Relaxed point defects in Sr2AuO3 (C2/m)

Each is one defect in a periodic cell, named by the atoms that it adds and removes. Nearby atoms may have rearranged, and its site needn't be the most stable one. Unless it was free, the lattice is the bulk crystal's, which may come from another functional.

Sr in place of one Au atom (Au9O30Sr21, charge +1), loosely relaxed in r2SCAN+rVV10:
60
Lattice="2.9028 -3.4587 -8.3078 3.7483 -5.1881 8.3069 -6.6511 -8.6468 0.001" pbc="T T T"
O 2.169 -3.384 -6.153
O 2.101 -6.881 -6.088
Sr -2.724 -10.286 -5.385
O -0.477 -10.343 -4.754
O -0.482 -6.924 -4.816
Au 1.45 -10.378 -4.15
Au 1.446 -6.89 -4.196
Au 1.49 -3.456 -4.24
O 3.363 -6.899 -3.557
O -3.253 -12.093 -3.546
O -3.309 -8.645 -3.398
Sr -0.987 -5.175 -2.71
Sr -1.027 -12.101 -2.606
Sr -0.988 -8.637 -2.603
O 0.831 -3.453 -2.378
O 0.802 -10.388 -2.258
O 0.807 -6.888 -2.305
Sr -4.053 -6.854 -1.623
Sr 2.452 -12.089 -1.437
Sr 2.405 -8.634 -1.385
Sr 2.458 -5.196 -1.444
Sr -4.218 -10.386 -1.345
O -1.93 -13.846 -0.655
O -1.918 -10.443 -0.702
O 4.621 -8.945 -0.716
O -1.899 -6.945 -0.736
O -1.918 -3.58 -0.728
Sr 0.004 -16.742 0.002
Au 0.003 -10.454 0.008
Au 0.008 -6.919 -0.007
Au 0.011 -3.588 -0.049
Au -0.016 -13.768 0.05
O 1.943 -3.589 0.634
O 1.921 -10.452 0.711
O -4.608 -8.957 0.685
O 1.911 -6.949 0.735
O 1.892 -13.888 0.76
Sr 4.212 -10.361 1.348
Sr -2.44 -12.067 1.398
Sr -2.398 -8.633 1.378
Sr -2.465 -5.179 1.432
Sr 4.055 -6.836 1.658
O -0.789 -10.361 2.281
O -0.808 -6.876 2.27
O -0.836 -13.81 2.393
Sr 1.082 -1.707 2.538
Sr 1.055 -12.073 2.61
Sr 1.01 -8.629 2.645
Sr 0.973 -5.167 2.66
O 3.319 -8.641 3.396
O -3.361 -10.434 3.492
O 3.252 -5.188 3.556
Au -1.449 -10.376 4.161
Au -1.49 -13.828 4.259
O 0.477 -10.392 4.816
O 0.469 -6.978 4.786
Sr -3.95 -12.047 5.426
Sr 2.643 -6.92 5.756
O -2.112 -10.392 6.06
O -2.165 -13.787 6.162

Sr in place of one Au atom (Au9O30Sr21, charge -1), loosely relaxed in r2SCAN+rVV10:
60
Lattice="2.9028 -3.4587 -8.3078 3.7483 -5.1881 8.3069 -6.6511 -8.6468 0.001" pbc="T T T"
O 2.18 -3.626 -6.285
Sr -2.776 -10.507 -5.444
O -0.456 -7.052 -4.937
O -0.511 -10.396 -4.845
Au 1.418 -10.361 -4.196
Au 1.443 -7.157 -4.203
Sr 1.457 -4.2 -4.129
O 3.364 -7.028 -3.511
O -3.213 -11.848 -3.363
O -3.284 -8.501 -3.415
Sr -0.97 -12.04 -2.796
Sr -1.004 -8.525 -2.699
Sr -1.242 -5.065 -2.396
O 0.736 -3.5 -2.031
O 0.663 -10.182 -1.913
O 0.684 -6.724 -1.887
O 0.561 -13.868 -1.847
Sr 2.268 -12.054 -1.635
Sr 2.494 -8.548 -1.556
Sr -4.11 -10.366 -1.521
Sr -4.221 -6.892 -1.457
Sr 2.504 -5.062 -1.073
O -1.835 -10.094 -0.776
O -1.938 -6.832 -0.666
O 4.695 -8.614 -0.585
O -1.905 -13.952 -0.509
Au 0.066 -3.667 -0.102
Au 0.026 -10.27 -0.032
Au -0.002 -6.87 -0.001
Au 0.015 -13.927 0.062
Au 6.596 -8.612 0.104
O -4.145 -11.709 0.549
O 1.949 -13.826 0.623
O 1.919 -10.363 0.662
O 1.911 -6.84 0.712
O -4.789 -8.55 0.754
Sr 4.24 -10.604 1.005
Sr -2.481 -8.754 1.449
Sr -2.512 -5.291 1.535
Sr -2.264 -12.22 1.648
Sr 4.118 -7.021 1.668
O -0.621 -10.417 1.85
O -0.617 -3.633 1.775
O -0.692 -7.037 1.861
O -0.558 -14.029 1.971
Sr 1.23 -1.942 2.255
Sr 1.039 -12.142 2.714
Sr 0.974 -8.697 2.775
Sr 0.965 -5.287 2.787
O -3.427 -10.32 3.516
O 3.18 -8.381 3.543
O 3.263 -5.076 3.529
Au -1.491 -10.38 4.15
Au -1.463 -13.717 4.24
O 0.456 -6.847 4.734
O 0.437 -10.412 4.797
Sr -3.951 -12.078 5.579
Sr 2.724 -6.935 5.597
O -2.308 -13.775 6.55
O 1.507 -8.374 7.244

Sr in place of one Au atom (Au9O30Sr21, charge -3), loosely relaxed in r2SCAN+rVV10:
60
Lattice="2.9028 -3.4587 -8.3078 3.7483 -5.1881 8.3069 -6.6511 -8.6468 0.001" pbc="T T T"
Sr 0.332 -8.515 -6.734
O 2.113 -6.599 -6.502
O 2.211 -3.077 -6.447
Sr -2.697 -13.542 -5.934
Sr -2.875 -10.241 -5.178
O -0.498 -10.463 -4.941
O -0.557 -7.092 -4.713
Au 1.408 -7.005 -4.172
Au 1.506 -3.791 -4.193
O -3.192 -12.324 -3.518
O 3.315 -7.013 -3.481
O -2.922 -9.038 -3.083
Sr -0.924 -5.261 -2.763
Sr -0.963 -12.379 -2.658
Sr -0.738 -8.785 -2.696
O 0.736 -3.602 -1.865
O 0.671 -10.625 -1.823
Sr -3.904 -7.156 -1.812
O 0.73 -6.945 -1.833
Sr 2.499 -8.802 -1.648
Sr 2.566 -5.293 -1.54
Sr -4.123 -10.437 -1.417
O 4.696 -8.818 -0.944
O -1.905 -3.521 -0.761
O -1.861 -6.823 -0.672
O -1.987 -13.501 -0.54
O -1.891 -10.327 -0.487
Sr 0.051 -16.346 -0.249
Au 0.034 -6.82 0.018
Au -0.022 -3.409 -0.032
Au -0.014 -13.313 0.076
Au 0.055 -10.282 0.065
O -4.576 -8.779 0.489
O 1.974 -10.184 0.707
O 1.932 -6.814 0.704
O 1.908 -13.452 0.799
O 1.862 -3.388 0.754
Sr 4.269 -10.041 1.214
Sr -2.424 -11.931 1.413
Sr -2.441 -8.521 1.413
O -0.695 -6.742 1.875
Sr 4.007 -6.726 1.892
O -0.589 -10.125 1.96
O -0.837 -13.625 2.384
Sr 1.037 -11.937 2.646
Sr 0.782 -4.971 2.577
Sr 1.034 -8.444 2.781
O -3.425 -10.464 3.396
O 3.288 -8.865 3.481
O 2.649 -5.701 3.583
Au -1.491 -13.752 4.247
Au -1.468 -10.41 4.171
Au -1.518 -7.196 4.153
O 0.526 -10.487 4.845
O 0.336 -7.259 5.009
Sr -3.915 -12.354 5.11
Sr 2.688 -7.019 5.652
O -2.14 -14.073 6.133
O -2.275 -11.061 6.386
Sr -0.432 -8.91 6.799

Sr in place of one Au atom (Au9O30Sr21, charge -2, atomic moments summing to 1 μB), loosely relaxed in r2SCAN+rVV10:
60
Lattice="2.9028 -3.4587 -8.3078 3.7483 -5.1881 8.3069 -6.6511 -8.6468 0.001" pbc="T T T"
O 2.167 -3.643 -6.196
Sr -2.777 -10.547 -5.448
O -0.464 -7.09 -4.92
O -0.524 -10.375 -4.791
Au 1.441 -7.21 -4.215
Sr 1.445 -4.255 -4.093
O 3.364 -7.053 -3.539
O -3.262 -8.506 -3.421
O -3.229 -11.877 -3.312
Sr -0.982 -12.056 -2.777
Sr -1.005 -8.529 -2.705
Sr -1.261 -5.044 -2.404
O 0.722 -3.474 -2.017
O 0.557 -13.895 -1.871
O 0.659 -10.213 -1.91
O 0.673 -6.666 -1.904
Sr 2.259 -12.08 -1.632
Sr 2.44 -8.525 -1.591
Sr -4.121 -10.35 -1.503
Sr -4.246 -6.943 -1.391
Sr 2.512 -5.031 -1.06
O -1.823 -10.1 -0.785
O -1.931 -6.808 -0.675
O 4.533 -8.553 -0.61
O -1.904 -13.937 -0.496
Au 0.049 -3.644 -0.097
Au 0.029 -10.296 -0.026
Au 0.002 -6.835 -0.012
Au 0.024 -13.928 0.052
Au 6.593 -8.588 0.108
O -4.136 -11.731 0.544
O 1.968 -13.792 0.585
O 1.909 -10.392 0.695
O 1.907 -6.813 0.71
O -4.633 -8.486 0.799
Sr 4.255 -10.537 0.958
Sr -2.424 -8.755 1.468
Sr -2.52 -5.282 1.537
Sr 4.142 -7.062 1.631
Sr -2.267 -12.241 1.668
O -0.632 -3.602 1.778
O -0.61 -10.448 1.857
O -0.674 -7.01 1.852
O -0.535 -14.032 1.965
Sr 1.246 -1.884 2.205
Sr 1.046 -12.156 2.715
Sr 0.98 -8.696 2.779
Sr 0.982 -5.26 2.771
O -3.435 -10.323 3.521
O 3.27 -5.083 3.508
O 3.173 -8.415 3.558
Au -1.483 -6.909 4.111
Au -1.446 -13.713 4.226
Au -1.499 -10.377 4.151
O 0.469 -6.863 4.686
O 0.434 -10.395 4.782
Sr -3.968 -12.126 5.627
Sr 2.727 -6.918 5.591
O -2.291 -13.82 6.475
O 1.499 -8.368 7.226

Sr in place of one O atom (Au10O29Sr21, charge +2), loosely relaxed in r2SCAN+rVV10:
60
Lattice="2.9028 -3.4587 -8.3078 3.7483 -5.1881 8.3069 -6.6511 -8.6468 0.001" pbc="T T T"
Au 2.642 -3.398 -7.775
Sr -2.689 -10.153 -5.66
Sr 3.884 -5.413 -5.298
O -0.501 -6.844 -4.89
O -0.471 -10.236 -4.741
Au 1.471 -3.622 -4.545
Au 1.408 -6.87 -4.119
Au 1.49 -10.236 -4.049
O -3.242 -12.226 -3.849
O -3.251 -8.29 -3.679
O 3.305 -6.905 -3.283
Sr -0.975 -12.143 -2.763
Sr -0.982 -8.528 -2.792
Sr -0.941 -5.041 -2.83
Sr -3.961 -10.334 -2.713
Sr -1.043 -15.619 -2.435
O 0.551 -10.354 -1.908
O 0.632 -13.814 -1.826
O 0.515 -6.821 -1.845
O 0.853 -3.324 -1.823
Sr 2.468 -12.057 -1.577
O -5.645 -8.87 -1.6
Sr -4.157 -6.833 -1.561
Sr 2.354 -8.603 -1.402
Sr 2.417 -5.214 -1.416
O -2.153 -10.41 -0.939
O -1.889 -3.402 -0.751
O -1.961 -13.85 -0.658
O -2.062 -6.931 -0.476
O 4.603 -8.594 -0.431
Au -0.234 -10.363 -0.085
Au -0.058 -13.822 0.04
Sr -4.465 -10.228 -0.04
Au -0.032 -3.56 0.033
Au -0.115 -6.907 0.056
O 1.685 -10.341 0.643
O 1.852 -13.797 0.74
O 1.828 -6.928 0.655
O 1.8 -3.705 0.945
Sr 3.993 -10.478 1.39
O -5.068 -8.651 1.475
Sr 4.019 -6.866 1.51
Sr -2.527 -5.209 1.523
Sr -2.512 -12.168 1.647
O -0.885 -10.336 1.807
O -0.77 -13.851 1.905
Sr -2.557 -8.51 1.885
O -0.784 -3.519 1.868
O -0.686 -6.921 1.965
Sr 0.935 -11.995 2.644
Sr 0.93 -8.66 2.666
Sr 0.912 -5.226 2.882
O 3.292 -8.721 3.215
O -3.37 -10.352 3.55
O 3.14 -5.017 3.71
Au -1.565 -13.397 4.197
Au -1.424 -10.335 4.197
O 0.518 -10.254 4.832
O 0.511 -6.844 4.98
Sr 2.803 -6.781 5.866

Sr in place of one O atom (Au10O29Sr21, charge +4), loosely relaxed in r2SCAN+rVV10:
60
Lattice="2.9028 -3.4587 -8.3078 3.7483 -5.1881 8.3069 -6.6511 -8.6468 0.001" pbc="T T T"
O 2.322 -3.397 -6.32
Sr -2.532 -10.221 -5.893
O -0.399 -10.276 -4.858
Au -0.402 -5.067 -4.832
O -0.278 -7.107 -4.743
Au 1.508 -10.155 -4.129
Au 1.764 -6.631 -4.047
Sr 1.93 -3.419 -4.002
O -3.305 -9.969 -3.48
O 3.458 -5.56 -3.479
Sr -1.032 -12.136 -2.772
Sr -1.046 -8.763 -2.742
Sr -1.152 -5.336 -2.133
O 0.566 -13.783 -1.876
O 0.576 -10.487 -1.939
O 0.669 -7.095 -1.857
O 0.894 -3.501 -1.925
Sr 2.445 -12.118 -1.567
Sr 2.414 -8.752 -1.436
Sr -4.24 -6.811 -1.331
Sr -4.156 -10.254 -1.136
Sr 2.479 -5.35 -1.125
O -1.777 -3.397 -0.79
O 4.771 -8.458 -0.703
O -1.935 -7.049 -0.562
O -1.924 -13.703 -0.508
O -1.895 -10.347 -0.539
Au 0.13 -3.475 -0.06
Au 0.02 -17.134 0.035
Au 0.002 -13.722 0.03
Au 0.043 -10.385 -0.019
Au 0.013 -7.051 0.056
O 2.036 -10.464 0.464
O 1.985 -13.761 0.591
O -4.707 -8.566 0.698
O 1.991 -3.504 0.711
O 1.914 -6.961 0.774
Sr 4.405 -10.335 0.883
Sr 4.228 -6.851 1.545
Sr -2.349 -12.054 1.605
Sr -2.383 -8.613 1.592
Sr -2.411 -5.135 1.609
O -0.577 -3.432 1.791
O -0.509 -10.274 1.898
O -0.63 -6.858 1.92
O -0.549 -13.714 1.963
Sr 1.216 -1.766 2.418
Sr 1.101 -11.991 2.521
Sr 1.123 -5.22 2.619
Sr 0.941 -8.511 2.852
O -3.263 -10.307 3.436
O 3.314 -8.249 3.497
O 3.396 -5.053 3.561
Au -1.342 -14.229 4.228
Au -1.36 -10.483 4.2
O 0.533 -6.69 4.87
O 0.506 -10.589 5.025
Sr -3.886 -12.034 5.493
Sr 2.819 -6.86 5.572
O -2.224 -13.723 6.484

Sr in place of one O atom (Au10O29Sr21, charge -2), loosely relaxed in r2SCAN+rVV10:
60
Lattice="2.9028 -3.4587 -8.3078 3.7483 -5.1881 8.3069 -6.6511 -8.6468 0.001" pbc="T T T"
Sr -2.415 -10.157 -6.225
O 2.329 -3.381 -6.21
O 2.111 -6.339 -5.913
O -0.33 -10.56 -5.101
O -0.504 -7.313 -4.716
Au 1.445 -7.711 -4.088
Sr 1.562 -4.63 -4.133
Au -3.624 -10.739 -3.752
O 3.396 -7.841 -3.47
O -3.282 -7.98 -3.282
Sr -0.971 -12.108 -3.052
O 3.853 -4.997 -3.109
Sr -1.101 -8.617 -2.623
Sr -1.113 -5.129 -2.33
O 0.955 -3.439 -2.195
O 0.348 -13.828 -1.92
O 0.509 -10.389 -1.909
O 0.811 -6.705 -1.897
Sr 2.452 -8.748 -1.459
Sr 2.365 -12.176 -1.413
Sr -4.28 -6.81 -1.399
Sr 2.574 -5.132 -1.099
Sr -4.361 -10.379 -1.026
O -1.797 -6.961 -0.632
O -1.932 -3.536 -0.57
O -2.036 -10.427 -0.434
O 4.627 -8.551 -0.396
Au -0.416 -13.808 -0.096
Au -0.046 -10.444 0.007
Au 0.15 -6.889 0.01
Au 6.556 -8.609 0.124
Au 0.025 -3.607 0.139
O 2.238 -13.837 0.509
O 1.904 -10.454 0.533
O -4.736 -8.618 0.652
O 2.062 -6.851 0.719
O 2.02 -3.52 0.851
Sr 4.16 -10.387 1.226
Sr -2.318 -8.641 1.467
Sr -2.311 -5.12 1.508
Sr -2.393 -12.068 1.741
O -0.715 -13.831 1.878
O -0.536 -10.418 1.931
O -0.506 -6.972 1.883
Sr 4.198 -7.017 1.918
Sr -5.438 -10.305 2.541
Sr 1.056 -5.183 2.659
Sr 1.036 -12.123 2.83
Sr 0.975 -8.711 2.936
O -3.218 -10.389 3.345
O 3.262 -8.723 3.447
O 3.316 -5.223 3.549
Au -1.359 -10.359 4.228
Au -1.377 -7.15 4.163
Au -1.416 -13.531 4.31
O 0.506 -10.289 5.024
O 0.516 -7.274 5.006
Sr -4.061 -12.074 5.424
Sr 2.904 -7.02 5.455
O -2.416 -13.828 6.545

Sr in place of one O atom (Au10O29Sr21, charge +1, atomic moments summing to 1 μB), loosely relaxed in r2SCAN+rVV10:
60
Lattice="2.9028 -3.4587 -8.3078 3.7483 -5.1881 8.3069 -6.6511 -8.6468 0.001" pbc="T T T"
Au 2.664 -3.406 -7.794
Sr -2.669 -10.194 -5.682
Sr 3.898 -5.437 -5.32
O -0.521 -6.834 -4.872
O -0.468 -10.232 -4.762
Au 1.491 -3.62 -4.599
Au 1.487 -10.199 -4.056
Au 1.4 -6.821 -4.094
O -3.202 -12.172 -3.945
O -3.251 -8.257 -3.662
O 3.295 -6.843 -3.235
Sr -0.986 -12.132 -2.789
Sr -0.993 -8.508 -2.801
Sr -0.927 -4.988 -2.842
Sr -3.978 -10.335 -2.743
Sr -1.067 -15.614 -2.423
O 0.53 -10.333 -1.933
O 0.903 -3.29 -1.911
O 0.6 -13.819 -1.823
O 0.485 -6.81 -1.837
Sr 2.414 -12.046 -1.593
O -5.628 -8.867 -1.597
Sr -4.173 -6.831 -1.517
Sr 2.347 -8.596 -1.417
Sr 2.385 -5.197 -1.339
O -2.159 -10.403 -0.994
O -2.047 -3.384 -0.769
O -1.969 -13.868 -0.631
O 4.608 -8.587 -0.432
O -2.09 -6.969 -0.419
Sr -4.485 -10.351 -0.056
Au -0.251 -10.364 -0.108
Au -0.046 -3.624 0.017
Au -0.066 -13.835 0.051
Au -0.128 -6.924 0.072
O 1.673 -10.355 0.622
O 1.828 -6.966 0.646
O 1.852 -13.817 0.729
O 1.953 -3.778 1.029
Sr 4.015 -10.52 1.349
O -5.034 -8.683 1.423
Sr 4.025 -6.871 1.489
Sr -2.509 -5.185 1.507
Sr -2.474 -12.173 1.73
O -0.879 -10.324 1.795
O -0.748 -13.889 1.93
Sr -2.553 -8.511 1.851
O -0.776 -3.527 1.949
O -0.679 -6.932 2.001
Sr 0.941 -12.001 2.65
Sr 0.951 -8.674 2.628
Sr 0.934 -5.216 2.866
O 3.308 -8.746 3.154
O -3.36 -10.337 3.572
O 3.136 -5.003 3.792
Au -1.564 -13.369 4.242
Au -1.41 -10.307 4.2
O 0.539 -10.231 4.79
O 0.493 -6.784 5.008
Sr 2.77 -6.786 5.964

Sr in place of one O atom (Au10O29Sr21, charge -1, atomic moments summing to 0.9 μB), loosely relaxed in r2SCAN+rVV10:
60
Lattice="2.9028 -3.4587 -8.3078 3.7483 -5.1881 8.3069 -6.6511 -8.6468 0.001" pbc="T T T"
Au 2.809 -3.563 -8.16
Sr -2.473 -10.287 -6.254
O 2.175 -3.726 -6.222
O -0.395 -10.413 -5.093
O -0.391 -6.945 -4.914
Au 1.474 -7.436 -4.194
Sr 1.568 -4.408 -3.979
Au -3.639 -10.493 -3.716
O 3.393 -7.657 -3.567
O -3.191 -7.815 -3.42
O 3.818 -4.908 -3.077
Sr -1.012 -12.045 -3.024
Sr -1.047 -8.52 -2.695
Sr -1.179 -5.162 -2.412
O 0.298 -13.767 -1.894
O 0.507 -10.281 -1.91
O 0.79 -6.749 -1.879
O 0.88 -3.55 -1.922
Sr 2.489 -8.739 -1.533
Sr 2.292 -12.12 -1.431
Sr -4.255 -6.765 -1.416
Sr 2.65 -5.257 -1.016
Sr -4.26 -10.416 -0.937
O -2.031 -3.458 -0.741
O -1.811 -6.935 -0.622
O -1.968 -10.313 -0.475
O 4.675 -8.704 -0.506
Au -0.484 -13.889 -0.088
Au -0.014 -10.369 0.013
Au 0.143 -6.953 0.023
Au 0.096 -3.525 -0.03
O 2.156 -13.814 0.6
O 1.928 -10.452 0.558
O 2.06 -6.959 0.74
O -4.773 -8.775 0.784
O 2.217 -3.57 0.843
Sr 4.178 -10.59 1.237
Sr -2.295 -5.257 1.421
Sr -2.341 -8.702 1.544
Sr -2.325 -12.102 1.8
O -0.778 -14.02 1.883
O -0.498 -10.45 1.942
O -0.512 -7.065 1.895
O -0.564 -3.486 1.866
Sr 4.15 -7.118 2.018
Sr 1.141 -12.239 2.5
Sr 1.169 -1.896 2.621
Sr 1.098 -5.311 2.687
Sr 0.96 -8.746 3.034
O -3.254 -10.348 3.339
O 3.346 -5.17 3.642
O 3.205 -8.581 3.743
Au -1.444 -6.988 4.141
Au -1.411 -10.302 4.244
Au -1.38 -13.375 4.315
O 0.44 -7.097 4.964
O 0.385 -10.16 5.149
Sr -4.03 -12.055 5.451
Sr 2.788 -6.951 5.627
O -2.31 -13.807 6.612

Sr in place of one O atom (Au10O29Sr21, charge -3, atomic moments summing to 0.9 μB), loosely relaxed in r2SCAN+rVV10:
60
Lattice="2.9028 -3.4587 -8.3078 3.7483 -5.1881 8.3069 -6.6511 -8.6468 0.001" pbc="T T T"
Sr -2.409 -10.254 -6.276
O 2.342 -3.363 -6.185
O 2.117 -6.304 -5.93
O -0.332 -10.532 -5.074
O -0.517 -7.285 -4.724
Sr 1.654 -4.553 -4.158
Au 1.424 -7.657 -4.101
Au -3.558 -10.611 -3.711
O 3.355 -7.815 -3.466
O -3.271 -7.877 -3.312
Sr -0.964 -12.153 -3.067
O 3.863 -5.008 -3.09
Sr -1.12 -8.633 -2.662
Sr -1.094 -5.174 -2.385
O 0.977 -3.487 -2.189
O 0.361 -13.877 -1.927
O 0.464 -10.431 -1.918
O 0.803 -6.75 -1.861
Sr 2.373 -8.771 -1.489
Sr 2.38 -12.194 -1.427
Sr -4.281 -6.863 -1.341
Sr 2.576 -5.182 -1.088
Sr -4.373 -10.389 -0.983
O -1.799 -6.964 -0.655
O -1.93 -3.535 -0.604
O -2.032 -10.483 -0.404
O 4.37 -8.353 -0.344
Au -0.417 -13.835 -0.108
Au -0.047 -10.485 0.008
Au 0.123 -6.875 0.041
Au 6.499 -8.64 0.105
Au 0.015 -3.632 0.126
O 2.215 -13.807 0.548
O 1.91 -10.488 0.516
O -4.475 -8.618 0.676
O 1.995 -6.809 0.818
O 2.014 -3.543 0.85
Sr 4.168 -10.332 1.194
Sr -2.259 -8.657 1.505
Sr -2.323 -5.105 1.513
Sr -2.393 -12.078 1.744
O -0.731 -13.862 1.859
O -0.495 -10.458 1.945
Sr 4.191 -7.024 1.887
O -0.533 -6.923 1.911
Sr -5.404 -10.29 2.46
Sr 1.062 -12.199 2.706
Sr 1.056 -5.164 2.679
Sr 0.98 -8.701 2.938
O -3.201 -10.386 3.332
O 3.265 -8.744 3.449
O 3.318 -5.201 3.561
Au -1.344 -10.349 4.233
Au -1.375 -7.118 4.174
Au -1.412 -13.444 4.304
O 0.53 -7.24 4.99
O 0.503 -10.223 5.058
Sr 2.937 -7.069 5.44
Sr -4.099 -12.135 5.503
O -2.44 -13.922 6.514

Au in place of one Sr atom (Au11O30Sr19, charge -1), relaxed in r2SCAN+rVV10:
60
Lattice="2.9028 -3.4587 -8.3078 3.7483 -5.1881 8.3069 -6.6511 -8.6468 0.001" pbc="T T T"
Au 2.902 -3.486 -8.279
O 2.157 -3.459 -6.432
Sr -2.767 -10.323 -5.511
Sr 3.904 -5.159 -5.53
O -0.464 -6.871 -4.844
O -0.548 -10.206 -4.611
Au 1.476 -6.921 -4.168
Au 1.449 -3.49 -4.178
Au 1.438 -10.302 -4.142
O -3.216 -12.132 -3.556
O -3.242 -8.623 -3.418
O 3.406 -6.951 -3.431
Sr -0.853 -12.16 -2.821
Sr -0.928 -5.204 -2.788
Sr -0.944 -8.656 -2.694
O 0.769 -13.916 -1.852
O 0.716 -6.952 -1.908
O 0.742 -3.508 -1.876
Sr -4.045 -10.468 -1.675
O 0.919 -10.544 -1.707
Sr 2.531 -8.667 -1.545
Sr 2.529 -5.24 -1.487
Sr -4.092 -6.991 -1.439
O -1.735 -10.511 -1.162
O -1.819 -6.634 -0.803
O -1.863 -3.358 -0.762
O -1.859 -13.936 -0.717
O 4.782 -8.769 -0.743
Au 0.038 -13.809 0.003
Au -0.09 -10.332 -0.024
Au 0.062 -6.829 -0.03
Au 0.017 -3.433 -0.007
O 2 -6.943 0.566
O 1.93 -13.701 0.723
O 1.911 -3.486 0.733
O -4.834 -8.243 0.896
O 1.656 -10.292 1.04
Au -2.987 -9.021 1.143
Sr 4.082 -10.409 1.526
Sr -2.471 -5.385 1.519
Sr -2.546 -12.057 1.623
O -1.205 -9.896 1.6
Sr 4.148 -6.893 1.573
O -0.677 -13.755 1.862
O -0.493 -6.7 1.88
O -0.703 -3.402 1.857
Sr 1.041 -12.095 2.707
Sr 0.819 -8.595 2.71
Sr 1.01 -5.079 2.784
O 3.232 -8.642 3.485
O 3.301 -5.283 3.467
O -3.437 -10.725 3.709
Au -1.425 -10.619 4.117
Au -1.425 -13.846 4.175
O 0.532 -10.398 4.688
O 0.5 -6.925 4.802
Sr 2.804 -6.958 5.565
Sr -3.857 -12.171 5.692
O -2.128 -13.92 6.491
Sr -0.286 -8.787 6.661

Au in place of one Sr atom (Au11O30Sr19, charge -3), relaxed in r2SCAN+rVV10:
60
Lattice="2.9028 -3.4587 -8.3078 3.7483 -5.1881 8.3069 -6.6511 -8.6468 0.001" pbc="T T T"
O 2.125 -3.5 -6.491
Sr -2.638 -10.492 -5.77
Sr 3.975 -5.158 -5.691
O -0.474 -6.627 -4.861
O -0.694 -9.735 -4.578
Au 1.334 -10.09 -4.231
Au 1.449 -6.803 -4.193
Au 1.451 -3.462 -4.207
O -3.196 -12.177 -3.654
O 3.355 -6.937 -3.403
O -3.324 -8.558 -3.194
Sr -0.94 -12.092 -2.855
Sr -0.98 -5.135 -2.793
Sr -1.06 -8.639 -2.454
O 0.665 -10.399 -1.958
O 0.646 -6.871 -1.969
O 0.704 -13.745 -1.86
O 0.766 -3.401 -1.913
Sr 2.539 -5.168 -1.587
Sr 2.433 -8.633 -1.549
Sr -4.16 -6.882 -1.421
Sr -4.149 -10.288 -1.309
O 4.667 -8.756 -0.878
O -1.816 -10.665 -0.809
O -1.832 -6.656 -0.776
O -1.856 -3.441 -0.83
O -1.885 -13.879 -0.709
Au 0.099 -10.533 -0.06
Au 6.54 -8.685 -0.069
Au 0.094 -6.788 -0.061
Au 0.024 -3.44 -0.05
Au 0.015 -13.825 0.016
O 2.041 -10.383 0.414
O 2.053 -6.892 0.4
O -4.876 -8.648 0.644
O 1.928 -13.873 0.711
O 1.934 -3.398 0.681
Sr -2.411 -5.408 1.441
Sr -2.407 -11.941 1.479
Sr 4.116 -10.425 1.512
Sr 4.106 -6.917 1.585
O -0.692 -3.454 1.82
O -0.661 -13.937 1.893
O -0.316 -10.721 1.875
O -0.319 -6.645 1.875
Au -2.679 -8.653 2.188
Sr 0.729 -8.675 2.773
Sr 1.042 -12.352 2.933
Sr 1.053 -5.003 2.863
O 3.181 -8.62 3.482
O 3.314 -5.455 3.453
O -3.525 -11.019 3.668
Au -1.53 -10.679 4.132
Au -1.419 -13.951 4.203
O 0.431 -10.369 4.814
O 0.418 -6.921 4.756
Sr 2.762 -6.927 5.51
Sr -3.938 -12.113 5.755
O -2.24 -13.82 6.409
Sr -0.361 -8.596 6.663

Au in place of one Sr atom (Au11O30Sr19, charge -2, atomic moments summing to 0.7 μB), loosely relaxed in r2SCAN+rVV10:
60
Lattice="2.9028 -3.4587 -8.3078 3.7483 -5.1881 8.3069 -6.6511 -8.6468 0.001" pbc="T T T"
O 2.141 -3.497 -6.476
Sr -2.712 -10.458 -5.707
Sr 3.907 -5.185 -5.645
O -0.482 -6.721 -4.834
O -0.631 -9.922 -4.641
Au 1.377 -10.218 -4.222
Au 1.455 -6.857 -4.19
Au 1.452 -3.45 -4.188
O -3.216 -12.158 -3.606
O 3.386 -6.947 -3.468
O -3.289 -8.561 -3.304
Sr -0.976 -5.145 -2.784
Sr -0.977 -12.114 -2.746
Sr -1.017 -8.628 -2.571
O 0.684 -6.878 -1.952
O 0.729 -13.798 -1.868
O 0.687 -10.382 -1.94
O 0.752 -3.407 -1.904
Sr 2.528 -5.175 -1.57
Sr 2.463 -8.636 -1.525
Sr -4.136 -6.903 -1.446
Sr -4.143 -10.308 -1.329
O -1.872 -13.859 -0.764
O -1.824 -10.617 -0.806
O 4.712 -8.702 -0.839
O -1.83 -6.691 -0.802
O -1.869 -3.433 -0.81
Au 0.074 -10.484 -0.05
Au 0.072 -6.824 -0.06
Au 0.014 -13.84 -0.003
Au 6.589 -8.673 -0.038
Au 0.013 -3.45 -0.044
O 2.004 -10.362 0.505
O 2.013 -6.906 0.492
O 1.911 -13.879 0.721
O -4.807 -8.667 0.7
O 1.922 -3.428 0.685
Sr -2.44 -5.39 1.444
Sr -2.436 -11.966 1.486
Sr 4.124 -10.432 1.528
Sr 4.114 -6.914 1.586
O -0.707 -3.489 1.821
O -0.691 -13.895 1.866
O -0.428 -10.622 1.865
O -0.437 -6.745 1.857
Au -2.749 -8.664 2.23
Sr 0.823 -8.671 2.726
Sr 1.017 -12.267 2.841
Sr 1.023 -5.085 2.794
O 3.21 -8.612 3.473
O 3.298 -5.351 3.47
O -3.498 -10.81 3.642
Au -1.504 -10.528 4.12
Au -1.424 -13.884 4.185
O 0.457 -10.341 4.79
O 0.45 -6.94 4.755
Sr 2.775 -6.92 5.523
Sr -3.902 -12.131 5.679
O -2.203 -13.827 6.431
Sr -0.365 -8.61 6.677
